Relaxed structures: P42/mnm MgF2(110) on Fd-3m Ag2MoO4(110)

3 cells of MgF2(110) on 1 of Ag2MoO4(110), with [1-10] along [1-10]; the film is strained by +1.8% and +0.7% in the plane and −0.4% along its normal. The learned potential PET-MAD placed the film on the substrate, for up to three pairs of terminations. DFT then relaxed up to 6 Å on each side of the interface, with the rest of the substrate held and the rest of the film rigid, and the same atoms of each slab alone.

The strained slab of P42/mnm MgF2(110) alone (72 F and 36 Mg atoms), relaxed in r2SCAN+rVV10:
108
Lattice="6.5335 0 0 0 9.2398 0 0 0 32" pbc="T T F"
F 3.964 1.278 6.615
F 3.963 4.357 6.615
F 3.963 7.438 6.615
Mg 3.962 2.818 7.732
Mg 3.962 5.897 7.732
Mg 3.962 8.977 7.732
F 1.923 2.817 7.795
F 6 2.817 7.798
F 1.923 5.897 7.795
F 6 5.897 7.799
F 1.923 8.977 7.795
F 6 8.977 7.799
Mg 0.695 1.278 7.988
Mg 0.695 4.357 7.988
Mg 0.695 7.437 7.988
F 3.961 1.278 9.148
F 3.961 4.357 9.148
F 3.962 7.437 9.148
F 0.696 1.277 9.9
F 0.696 4.357 9.9
F 0.696 7.437 9.9
Mg 3.963 1.277 11.111
F 5.255 2.817 11.148
Mg 3.962 4.357 11.111
F 5.255 5.897 11.148
Mg 3.963 7.437 11.111
F 5.255 8.977 11.148
Mg 0.696 2.817 11.186
F 2.671 2.817 11.15
Mg 0.696 5.897 11.186
F 2.671 5.897 11.15
Mg 0.696 8.977 11.186
F 2.671 8.977 11.15
F 0.696 1.277 12.427
F 0.696 4.357 12.427
F 0.696 7.437 12.427
F 3.962 1.278 13.118
F 3.962 4.357 13.118
F 3.962 7.438 13.118
Mg 0.696 1.279 14.387
F 1.983 2.815 14.387
Mg 3.962 2.817 14.387
F 5.943 2.822 14.389
Mg 0.696 4.359 14.387
F 1.983 5.895 14.387
Mg 3.962 5.897 14.387
F 5.943 5.902 14.389
Mg 0.696 7.439 14.387
F 1.983 8.975 14.387
Mg 3.962 8.977 14.387
F 5.943 8.982 14.389
F 3.962 1.277 15.656
F 3.962 4.357 15.656
F 3.962 7.437 15.656
F 0.696 1.278 16.347
F 0.696 4.357 16.347
F 0.696 7.438 16.347
Mg 3.963 1.279 17.616
Mg 0.696 2.817 17.616
F 2.676 2.822 17.618
F 5.25 2.815 17.616
Mg 3.963 4.359 17.616
Mg 0.696 5.897 17.616
F 2.676 5.902 17.618
F 5.25 5.895 17.616
Mg 3.963 7.439 17.616
Mg 0.696 8.977 17.616
F 2.676 8.982 17.618
F 5.25 8.975 17.616
F 0.696 1.277 18.885
F 0.696 4.357 18.885
F 0.696 7.437 18.885
F 3.962 1.278 19.576
F 3.962 4.357 19.576
F 3.962 7.438 19.576
Mg 3.964 2.817 20.814
Mg 3.964 5.897 20.814
Mg 3.964 8.977 20.814
Mg 0.698 1.278 20.892
F 1.991 2.818 20.858
F 5.938 2.818 20.858
Mg 0.698 4.358 20.892
F 1.991 5.898 20.858
F 5.938 5.898 20.858
Mg 0.698 7.438 20.892
F 1.991 8.977 20.858
F 5.938 8.978 20.858
F 3.964 1.277 22.099
F 3.964 4.357 22.099
F 3.964 7.437 22.099
F 0.693 1.278 22.858
F 0.693 4.358 22.858
F 0.693 7.438 22.858
Mg 3.961 1.278 24.007
Mg 3.961 4.358 24.007
Mg 3.961 7.438 24.007
F 2.734 2.817 24.21
F 5.19 2.818 24.213
F 2.734 5.897 24.21
F 5.19 5.898 24.213
F 2.734 8.977 24.21
F 5.19 8.978 24.213
Mg 0.696 2.819 24.256
Mg 0.696 5.899 24.256
Mg 0.696 8.979 24.256
F 0.698 1.278 25.389
F 0.698 4.358 25.389
F 0.698 7.438 25.389
